Relaxed structures from a DFT study of B on Si's site next to P on Si's site in Si3N4 (P63/m)

They can include metastable forms and reference structures, such as a clean host or a free molecule. Learned potentials proposed many of the starting structures, and made any amorphous part.

A periodic cell (BN96PSi70, charge -2), relaxed in DD-r2SCAN (24.8% exact exchange):
168
Lattice="0 -13.1054 0 11.3496 -6.5527 0 -3.7832 6.5527 11.5686" pbc="T T T"
Si 6.148 -7.716 0.606
N 8.576 -15.275 0.727
Si 5.367 -14.616 0.724
Si 9.977 -14.262 0.724
N 5.178 -12.906 0.726
N 1.359 -11.161 0.737
N 8.934 -11.143 0.717
Si -0.212 -10.449 0.728
Si 7.348 -10.433 0.695
N 4.779 -8.766 0.666
N -0.001 -8.743 0.735
N 7.55 -8.721 0.718
Si 1.584 -8.07 0.709
Si 9.143 -8.068 0.713
N 1.409 -6.351 0.719
N 8.953 -6.345 0.724
N 5.164 -4.525 0.731
Si 3.57 -3.88 0.726
N 3.78 -2.176 0.729
N 1.022 -2.186 0.755
Si 2.399 -1.154 0.751
Si 3.991 -9.224 2.13
N 6.132 -6.768 2.102
N 10.331 -17.495 2.176
Si 7.769 -15.77 2.175
N 6.197 -15.06 2.176
N 2.368 -13.323 2.209
N 9.943 -13.314 2.17
Si 5.158 -11.957 2.165
Si 2.195 -11.608 2.182
Si 9.759 -11.593 2.163
N 3.776 -10.932 2.166
N 6.551 -10.94 2.159
N 2.413 -8.516 2.161
N 9.977 -8.51 2.175
Si 1.372 -5.404 2.165
Si 8.933 -5.408 2.171
Si 5.974 -5.048 2.156
N -0.005 -4.373 2.175
N 2.771 -4.389 2.171
N 7.56 -4.372 2.178
Si 0.205 -2.663 2.204
N 8.574 -15.272 3.621
Si 5.36 -14.617 3.626
Si 9.971 -14.256 3.619
N 5.18 -12.899 3.618
N 1.364 -11.155 3.625
N 8.926 -11.148 3.611
Si -0.21 -10.447 3.621
Si 7.35 -10.442 3.606
N 0 -8.738 3.617
N 4.791 -8.725 3.585
N 7.559 -8.735 3.603
Si 1.586 -8.06 3.609
Si 9.148 -8.069 3.624
Si 6.184 -7.7 3.565
N 1.4 -6.346 3.612
N 8.965 -6.349 3.62
N 5.151 -4.596 3.61
Si 3.572 -3.893 3.624
N 3.778 -2.184 3.626
N 1.003 -2.181 3.664
Si 2.39 -1.158 3.676
N 3.773 -10.926 5.05
Si 3.989 -9.215 5.042
N 6.164 -6.761 5.029
Si 5.151 -11.956 5.067
Si 2.189 -11.613 5.079
N 6.548 -10.939 5.057
N 2.42 -8.492 5.056
N -1.414 -6.756 5.058
Si 1.37 -5.397 5.066
Si 8.941 -5.41 5.073
Si -1.588 -5.037 5.061
Si 5.98 -5.042 5.06
N -0.009 -4.378 5.055
N 2.773 -4.392 5.066
N 7.568 -4.369 5.066
Si 0.204 -2.669 5.146
Si 7.77 -2.657 5.075
N -1.375 -1.97 5.063
N 6.188 -1.959 5.072
N 2.333 -0.229 5.138
N -1.015 2.17 5.067
N 8.592 -15.27 6.512
N 5.171 -12.897 6.511
N 1.379 -11.068 6.496
N 8.931 -11.147 6.504
Si -0.213 -10.417 6.509
Si 7.361 -10.441 6.505
N -0.002 -8.711 6.51
N 4.804 -8.72 6.485
N 7.581 -8.738 6.496
Si 9.19 -8.091 6.537
Si 1.585 -8.036 6.507
Si -1.378 -7.677 6.52
Si 6.21 -7.708 6.481
N 8.984 -6.358 6.514
N 1.378 -6.327 6.513
N 5.156 -4.587 6.502
Si 3.565 -3.884 6.533
N 3.751 -2.171 6.52
Si 5.341 -1.515 6.531
N 0.936 -2.224 6.628
Si 2.312 -1.202 6.635
N 3.796 -10.918 7.939
N 6.553 -10.931 7.949
Si 4.003 -9.206 7.94
N 2.429 -8.491 7.945
N 6.182 -6.773 7.929
N 7.572 -4.37 7.95
B 0.15 -2.708 7.948
N -1.317 -2.032 7.946
N 6.224 -1.929 7.947
Si 2.199 1.571 7.943
Si 5.168 -11.965 7.966
N -1.397 -6.722 7.961
Si 1.352 -5.333 7.957
Si 5.981 -5.053 7.957
Si -1.546 -4.978 7.958
N 2.796 -4.424 7.956
N 0.005 -4.271 7.96
Si 7.769 -2.655 7.96
N 2.172 -0.156 8.006
Si -2.402 1.145 7.957
N -1.006 2.175 7.956
N 0.916 -2.237 9.291
P 1.124 -0.563 9.341
Si 7.36 -10.442 9.398
N -0.004 -8.713 9.399
N 4.806 -8.719 9.394
N 7.582 -8.74 9.388
Si 1.585 -8.045 9.39
Si -1.382 -7.684 9.403
Si 6.214 -7.703 9.388
N 1.379 -6.338 9.386
N 5.148 -4.683 9.397
N -2.423 -4.601 9.409
Si 3.59 -3.831 9.394
N 3.86 -2.24 9.416
Si -2.155 -1.538 9.364
Si 5.31 -1.54 9.406
N -2.397 0.191 9.393
N 5.219 0.214 9.401
N 1.42 2.104 9.396
Si -0.206 2.686 9.399
N -2.758 4.38 9.406
Si 5.165 -11.966 10.835
Si 3.995 -9.213 10.841
N 2.424 -8.492 10.843
Si 1.385 -5.412 10.837
Si 5.983 -5.052 10.832
N -0.015 -4.415 10.845
N 2.769 -4.411 10.842
Si 0.185 -2.725 10.774
N -1.384 -1.99 10.844
N 2.148 -0.174 10.773
Si -2.404 1.142 10.833
Si 2.19 1.552 10.844
N -1.003 2.164 10.843
N 3.788 -10.926 10.855
N 6.551 -10.93 10.851
N -1.43 -6.771 10.869
N 6.183 -6.774 10.851
Si -1.6 -5.059 10.851
N 7.574 -4.372 10.85
Si 7.776 -2.656 10.86
N 6.235 -1.924 10.864

A periodic cell (BN96PSi70, charge +1, net moment 1 μB), relaxed in r2SCAN:
168
Lattice="0 -13.173 0 11.4081 -6.5865 0 -3.8027 6.5865 11.6245" pbc="T T T"
N 8.616 -15.372 0.73
Si 5.395 -14.685 0.723
Si 10.016 -14.33 0.719
N 5.208 -12.963 0.727
N 1.367 -11.206 0.734
N 8.979 -11.199 0.712
Si -0.216 -10.495 0.726
Si 7.392 -10.512 0.729
N -0.007 -8.78 0.723
N 4.819 -8.747 0.739
Si 1.591 -8.11 0.734
Si 9.206 -8.102 0.738
N 1.398 -6.384 0.731
N 9.009 -6.381 0.727
N 1.015 -2.173 0.736
N 3.811 -2.212 0.732
Si 2.425 -1.158 0.732
N 7.601 -8.778 0.824
Si 6.208 -7.735 0.788
N 5.209 -4.676 0.818
Si 3.589 -3.922 0.752
N 10.354 -17.567 2.178
Si 7.79 -15.851 2.176
N 6.221 -15.143 2.179
N 2.41 -13.374 2.184
N 9.97 -13.375 2.174
Si 5.167 -12.013 2.181
Si 2.214 -11.642 2.187
Si 9.8 -11.646 2.176
N 3.804 -10.953 2.196
N 6.576 -10.996 2.176
Si 4.04 -9.226 2.213
N 2.431 -8.553 2.186
N 10.019 -8.555 2.196
Si 1.36 -5.438 2.182
Si 8.986 -5.447 2.181
P 6.012 -5.143 2.21
N -0.013 -4.387 2.183
N 2.772 -4.421 2.184
N 7.526 -4.444 2.182
Si 0.206 -2.671 2.19
N 6.174 -6.786 2.275
N 8.614 -15.381 3.624
Si 5.394 -14.686 3.636
Si 10.011 -14.334 3.624
N 5.205 -12.966 3.632
N 1.362 -11.207 3.636
N 8.961 -11.159 3.628
Si -0.22 -10.495 3.637
Si 7.356 -10.486 3.629
N -0.01 -8.78 3.626
N 4.89 -8.684 3.627
N 7.497 -8.693 3.617
Si 1.586 -8.106 3.632
Si 9.182 -8.072 3.636
N 1.39 -6.381 3.632
N 9.034 -6.363 3.636
N 5.201 -4.641 3.562
Si 3.581 -3.91 3.619
N 1.021 -2.169 3.637
N 3.807 -2.203 3.635
Si 2.426 -1.148 3.641
B 6.128 -7.723 3.662
N 6.178 -6.86 4.969
Si 5.168 -12.012 5.083
Si 2.214 -11.64 5.092
N 3.804 -10.953 5.069
N 6.577 -10.994 5.081
Si 4.042 -9.224 5.051
N 2.433 -8.55 5.076
N -1.435 -6.79 5.072
Si 1.378 -5.433 5.082
Si 8.995 -5.426 5.093
Si -1.6 -5.06 5.077
Si 6.032 -5.144 5.05
N -0.003 -4.387 5.081
N 2.801 -4.427 5.07
N 7.598 -4.41 5.068
Si 0.206 -2.67 5.084
Si 7.806 -2.689 5.088
N -1.39 -1.97 5.073
N 6.226 -1.976 5.084
N 2.407 -0.199 5.096
N -1.019 2.183 5.096
N 8.621 -15.357 6.535
N 5.21 -12.965 6.535
N 8.982 -11.204 6.538
Si -0.205 -10.494 6.549
Si 7.397 -10.514 6.53
N 0 -8.777 6.533
N 4.821 -8.766 6.529
N 7.61 -8.788 6.457
Si 1.596 -8.105 6.53
Si 9.204 -8.099 6.534
Si -1.387 -7.742 6.531
Si 6.21 -7.746 6.463
N 1.408 -6.378 6.535
N 9.018 -6.38 6.541
N 5.186 -4.651 6.493
Si 3.606 -3.925 6.526
N 1.012 -2.169 6.539
N 3.805 -2.204 6.547
Si 5.394 -1.519 6.539
Si 2.423 -1.155 6.549
N 1.378 -11.204 6.554
N 6.208 -6.807 7.943
Si 5.185 -12.017 7.989
N 3.804 -10.979 7.996
N 6.59 -10.995 7.985
Si 4.011 -9.261 7.978
N 2.426 -8.557 7.987
N -1.412 -6.796 7.989
Si 1.385 -5.431 7.988
Si -1.588 -5.071 7.993
Si 6.022 -5.082 7.963
N 0.003 -4.391 7.994
N 2.793 -4.413 7.983
N 7.608 -4.394 7.983
Si 0.21 -2.674 7.996
Si 7.815 -2.678 7.993
N -1.38 -1.973 7.988
N 6.227 -1.974 7.994
N 2.399 -0.212 8.013
Si -2.415 1.156 7.997
Si 2.215 1.515 8.008
N -1.009 2.173 8.005
Si 7.401 -10.502 9.439
N 0.002 -8.786 9.45
N 4.819 -8.764 9.435
N 7.607 -8.784 9.415
Si 1.592 -8.105 9.44
Si -1.381 -7.744 9.445
Si 6.221 -7.744 9.414
N 1.414 -6.378 9.445
N -2.424 -4.621 9.447
N 5.184 -4.628 9.422
Si 3.6 -3.921 9.439
Si -2.21 -1.518 9.445
Si 5.397 -1.519 9.449
N -2.391 0.206 9.449
N 5.216 0.206 9.445
N 1.013 -2.172 9.455
N 3.805 -2.2 9.481
Si 2.42 -1.162 9.468
N 1.385 1.96 9.481
Si -0.201 2.67 9.459
N -2.787 4.408 9.45
Si 5.195 -12.017 10.894
N 3.81 -10.979 10.915
N 6.591 -10.996 10.893
Si 4.013 -9.259 10.888
N 2.424 -8.565 10.898
N -1.403 -6.797 10.902
N 6.186 -6.801 10.881
Si 1.378 -5.427 10.897
Si -1.594 -5.07 10.905
Si 6.018 -5.074 10.882
N -0.002 -4.387 10.91
N 2.785 -4.404 10.897
N 7.611 -4.394 10.898
Si 0.206 -2.67 10.911
Si 7.815 -2.677 10.904
N -1.38 -1.97 10.902
N 6.224 -1.975 10.909
N 2.407 -0.218 10.94
Si -2.417 1.149 10.905
Si 2.238 1.499 10.918
N -0.991 2.152 10.92

A periodic cell (BN96PSi70), relaxed in r2SCAN:
168
Lattice="0 -13.173 0 11.4081 -6.5865 0 -3.8027 6.5865 11.6245" pbc="T T T"
N 8.626 -15.366 0.724
Si 5.393 -14.697 0.727
Si 10.021 -14.326 0.721
N 5.213 -12.969 0.727
N 1.381 -11.195 0.731
N 8.966 -11.177 0.714
Si -0.206 -10.491 0.731
Si 7.371 -10.51 0.724
N 0.007 -8.774 0.731
N 7.546 -8.75 0.725
N 4.882 -8.739 0.734
Si 1.601 -8.098 0.739
Si 9.191 -8.091 0.734
N 1.398 -6.375 0.73
N 9.022 -6.377 0.727
N 5.165 -4.644 0.741
Si 3.585 -3.916 0.734
N 1 -2.156 0.737
N 3.799 -2.199 0.727
Si 2.419 -1.151 0.735
P 6.222 -7.751 0.793
N 10.391 -17.576 2.18
Si 7.808 -15.871 2.178
N 6.229 -15.149 2.177
N 2.407 -13.366 2.186
N 9.973 -13.368 2.173
Si 5.181 -12.015 2.182
Si 2.223 -11.636 2.187
Si 9.791 -11.636 2.183
N 6.576 -10.988 2.175
N 3.816 -10.948 2.179
Si 4.066 -9.229 2.234
N 9.984 -8.569 2.188
N 2.464 -8.535 2.183
N 6.194 -6.884 2.176
Si 1.362 -5.42 2.181
Si 8.994 -5.433 2.188
Si 6.008 -5.136 2.183
N -0.02 -4.379 2.18
N 2.767 -4.404 2.179
N 7.591 -4.42 2.173
Si 0.182 -2.659 2.188
N 8.623 -15.371 3.629
Si 5.394 -14.695 3.632
Si 10.017 -14.329 3.625
N 5.209 -12.968 3.631
N 1.38 -11.196 3.64
N 8.953 -11.165 3.631
Si -0.208 -10.493 3.637
Si 7.357 -10.433 3.636
N 0.005 -8.774 3.624
N 4.915 -8.719 3.639
N 7.506 -8.717 3.625
Si 1.601 -8.095 3.632
Si 9.117 -8.1 3.641
N 1.393 -6.372 3.63
N 9.039 -6.373 3.632
N 5.165 -4.66 3.612
Si 3.595 -3.924 3.627
N 1.002 -2.154 3.633
N 3.802 -2.203 3.634
Si 2.422 -1.152 3.64
B 6.223 -7.827 3.67
N 6.208 -6.879 4.965
Si 6.014 -5.166 5.041
Si 5.183 -12.013 5.085
Si 2.223 -11.644 5.093
N 3.811 -10.96 5.074
N 6.583 -10.997 5.09
Si 4.056 -9.232 5.06
N 2.446 -8.547 5.076
N -1.425 -6.788 5.076
Si 1.37 -5.424 5.083
Si 8.987 -5.437 5.085
Si -1.609 -5.057 5.077
N -0.011 -4.382 5.084
N 2.778 -4.41 5.079
N 7.592 -4.417 5.08
Si 0.189 -2.661 5.082
Si 7.807 -2.701 5.084
N -1.403 -1.975 5.079
N 6.231 -1.974 5.084
N 2.406 -0.202 5.1
N -1.018 2.179 5.09
N 8.624 -15.36 6.536
N 5.208 -12.97 6.539
N 8.979 -11.211 6.544
Si -0.207 -10.499 6.542
Si 7.395 -10.504 6.54
N 0.004 -8.781 6.531
N 4.83 -8.767 6.536
N 7.613 -8.795 6.545
Si 1.6 -8.106 6.528
Si 9.193 -8.111 6.541
Si 6.234 -7.752 6.464
Si -1.385 -7.744 6.53
N 1.404 -6.38 6.534
N 9.023 -6.385 6.542
N 5.18 -4.667 6.504
Si 3.607 -3.933 6.524
N 1.01 -2.166 6.539
N 3.808 -2.21 6.547
Si 5.396 -1.523 6.535
N 1.379 -11.21 6.553
Si 2.428 -1.163 6.55
Si 5.186 -12.021 7.992
N 3.803 -10.981 7.996
N 6.591 -11.006 7.998
Si 4.019 -9.262 7.979
N 2.43 -8.56 7.987
N -1.408 -6.799 7.991
N 6.21 -6.809 7.953
Si 1.384 -5.434 7.987
Si -1.589 -5.073 7.991
Si 6.019 -5.089 7.964
N 0.004 -4.391 7.999
N 2.788 -4.416 7.983
N 7.606 -4.396 7.991
Si 0.209 -2.674 7.991
Si 7.817 -2.68 7.992
N -1.371 -1.969 7.999
N 6.23 -1.974 7.992
N 2.406 -0.218 8.024
Si -2.419 1.152 7.991
Si 2.216 1.51 8.005
N -1.014 2.172 7.997
Si 7.401 -10.499 9.445
N 0.004 -8.793 9.445
N 4.824 -8.769 9.438
Si 1.594 -8.11 9.44
Si -1.379 -7.747 9.446
Si 6.227 -7.743 9.42
N 1.409 -6.384 9.443
N -2.42 -4.616 9.449
N 5.18 -4.631 9.424
Si 3.6 -3.928 9.433
Si 5.398 -1.523 9.444
N -2.393 0.206 9.45
N 5.206 0.2 9.45
N 7.614 -8.783 9.453
N 1.023 -2.175 9.453
N 3.81 -2.208 9.463
Si -2.205 -1.517 9.452
Si 2.432 -1.181 9.469
N 1.372 1.927 9.47
Si -0.209 2.662 9.453
N -2.791 4.414 9.452
Si 5.195 -12.017 10.899
N 3.8 -10.992 10.898
N 6.593 -10.996 10.9
Si 4.015 -9.267 10.892
N 2.427 -8.566 10.896
N -1.401 -6.792 10.9
N 6.187 -6.793 10.886
Si 1.38 -5.438 10.897
Si -1.59 -5.066 10.904
Si 6.008 -5.068 10.887
N 0.007 -4.384 10.915
N 2.779 -4.409 10.889
N 7.599 -4.388 10.901
Si 0.219 -2.674 10.898
Si 7.808 -2.671 10.906
N -1.354 -1.956 10.912
N 6.211 -1.979 10.908
Si -2.429 1.157 10.901
Si 2.21 1.514 10.93
N -1.025 2.177 10.904
N 2.396 -0.255 10.998

A periodic cell (BN96PSi70, charge -2), relaxed in r2SCAN:
168
Lattice="0 -13.173 0 11.4081 -6.5865 0 -3.8027 6.5865 11.6245" pbc="T T T"
Si 6.181 -7.754 0.612
N 8.621 -15.352 0.731
Si 5.395 -14.691 0.728
Si 10.028 -14.335 0.727
N 5.205 -12.973 0.73
N 1.366 -11.219 0.74
N 8.979 -11.201 0.72
Si -0.213 -10.503 0.731
Si 7.386 -10.487 0.698
N -0.001 -8.789 0.739
N 4.805 -8.81 0.669
N 7.59 -8.767 0.722
Si 1.592 -8.112 0.713
Si 9.191 -8.109 0.717
N 1.417 -6.384 0.722
N 8.999 -6.378 0.728
N 5.191 -4.547 0.736
Si 3.589 -3.9 0.73
N 3.8 -2.186 0.732
N 1.028 -2.197 0.758
Si 2.411 -1.16 0.754
Si 4.012 -9.271 2.141
N 6.162 -6.802 2.115
N 10.384 -17.586 2.186
Si 7.809 -15.851 2.185
N 6.23 -15.136 2.187
N 2.38 -13.391 2.218
N 9.994 -13.382 2.18
Si 5.184 -12.019 2.176
Si 2.206 -11.667 2.192
Si 9.809 -11.652 2.173
N 3.795 -10.987 2.176
N 6.585 -10.998 2.17
N 2.426 -8.559 2.171
N 10.029 -8.554 2.186
Si 1.379 -5.432 2.176
Si 8.979 -5.436 2.181
Si 6.005 -5.074 2.168
N -0.005 -4.396 2.185
N 2.785 -4.413 2.182
N 7.599 -4.395 2.188
Si 0.206 -2.677 2.214
N 8.618 -15.35 3.638
Si 5.388 -14.692 3.643
Si 10.022 -14.329 3.636
N 5.207 -12.966 3.635
N 1.37 -11.212 3.642
N 8.971 -11.205 3.628
Si -0.211 -10.502 3.638
Si 7.388 -10.497 3.623
N 0 -8.783 3.634
N 4.816 -8.769 3.603
N 7.598 -8.78 3.622
Si 1.594 -8.101 3.626
Si 9.196 -8.111 3.642
Si 6.216 -7.74 3.585
N 1.408 -6.379 3.63
N 9.012 -6.382 3.638
N 5.177 -4.62 3.628
Si 3.59 -3.913 3.642
N 3.797 -2.195 3.643
N 1.009 -2.192 3.681
Si 2.402 -1.164 3.692
Si 5.177 -12.018 5.092
Si 2.199 -11.673 5.103
N 3.792 -10.982 5.075
N 6.582 -10.996 5.082
Si 4.01 -9.263 5.066
N 2.433 -8.535 5.081
N -1.422 -6.79 5.083
N 6.195 -6.796 5.055
Si 1.377 -5.425 5.091
Si 8.988 -5.438 5.097
Si -1.597 -5.063 5.086
Si 6.011 -5.068 5.085
N -0.009 -4.4 5.08
N 2.787 -4.416 5.091
N 7.607 -4.392 5.09
Si 7.81 -2.671 5.1
N -1.381 -1.98 5.088
N 6.221 -1.969 5.097
N -1.021 2.18 5.091
Si 0.205 -2.683 5.17
N 2.343 -0.229 5.16
N 8.637 -15.348 6.543
N 5.197 -12.964 6.543
N 8.976 -11.205 6.536
N 1.386 -11.124 6.527
Si -0.214 -10.471 6.54
Si 7.399 -10.496 6.536
N -0.002 -8.756 6.542
N 4.829 -8.764 6.517
N 7.62 -8.784 6.527
Si 1.593 -8.077 6.539
Si 6.242 -7.748 6.514
N 1.386 -6.36 6.545
N 9.031 -6.392 6.546
N 5.182 -4.611 6.535
Si 9.238 -8.133 6.568
Si -1.385 -7.717 6.551
Si 3.583 -3.904 6.565
N 3.77 -2.183 6.551
Si 5.369 -1.523 6.563
N 0.941 -2.237 6.66
Si 2.324 -1.208 6.664
Si 5.194 -12.028 8.004
N 3.816 -10.974 7.978
N 6.587 -10.989 7.987
Si 4.023 -9.253 7.979
N 2.442 -8.534 7.983
N -1.405 -6.756 7.999
N 6.214 -6.807 7.967
Si 1.359 -5.361 7.995
Si 6.012 -5.079 7.996
Si -1.554 -5.004 7.996
N 2.81 -4.447 7.995
N 7.612 -4.392 7.988
N 0.004 -4.292 7.998
B 0.151 -2.724 7.986
Si 7.809 -2.668 7.998
N -1.323 -2.042 7.984
N 6.256 -1.938 7.986
N 2.184 -0.156 8.04
Si -2.414 1.151 7.996
Si 2.211 1.578 7.981
N -1.01 2.184 7.994
N 0.921 -2.253 9.334
Si 7.398 -10.497 9.444
N -0.004 -8.757 9.445
N 4.831 -8.763 9.44
N 7.621 -8.785 9.434
Si 1.593 -8.086 9.435
Si -1.39 -7.724 9.448
Si 6.245 -7.743 9.434
N 1.387 -6.37 9.431
N 5.174 -4.708 9.443
Si 3.609 -3.849 9.44
Si -2.167 -1.546 9.409
P 1.122 -0.565 9.385
N -2.407 0.191 9.438
N 5.244 0.213 9.447
N 1.426 2.113 9.442
Si -0.207 2.7 9.445
N -2.436 -4.625 9.454
N 3.876 -2.249 9.461
Si 5.336 -1.549 9.452
N -2.772 4.403 9.451
Si 0.187 -2.738 10.827
N 2.164 -0.173 10.831
Si 5.191 -12.028 10.887
N 3.808 -10.981 10.907
N 6.585 -10.988 10.903
Si 4.015 -9.26 10.893
N 2.437 -8.535 10.895
N -1.438 -6.805 10.921
N 6.215 -6.808 10.903
Si 1.392 -5.439 10.89
Si -1.608 -5.085 10.903
Si 6.014 -5.078 10.885
N -0.015 -4.437 10.898
N 2.784 -4.433 10.894
N 7.613 -4.394 10.902
Si 7.816 -2.669 10.912
N -1.39 -2 10.897
N 6.267 -1.933 10.916
Si -2.416 1.147 10.885
Si 2.203 1.56 10.899
N -1.007 2.174 10.895
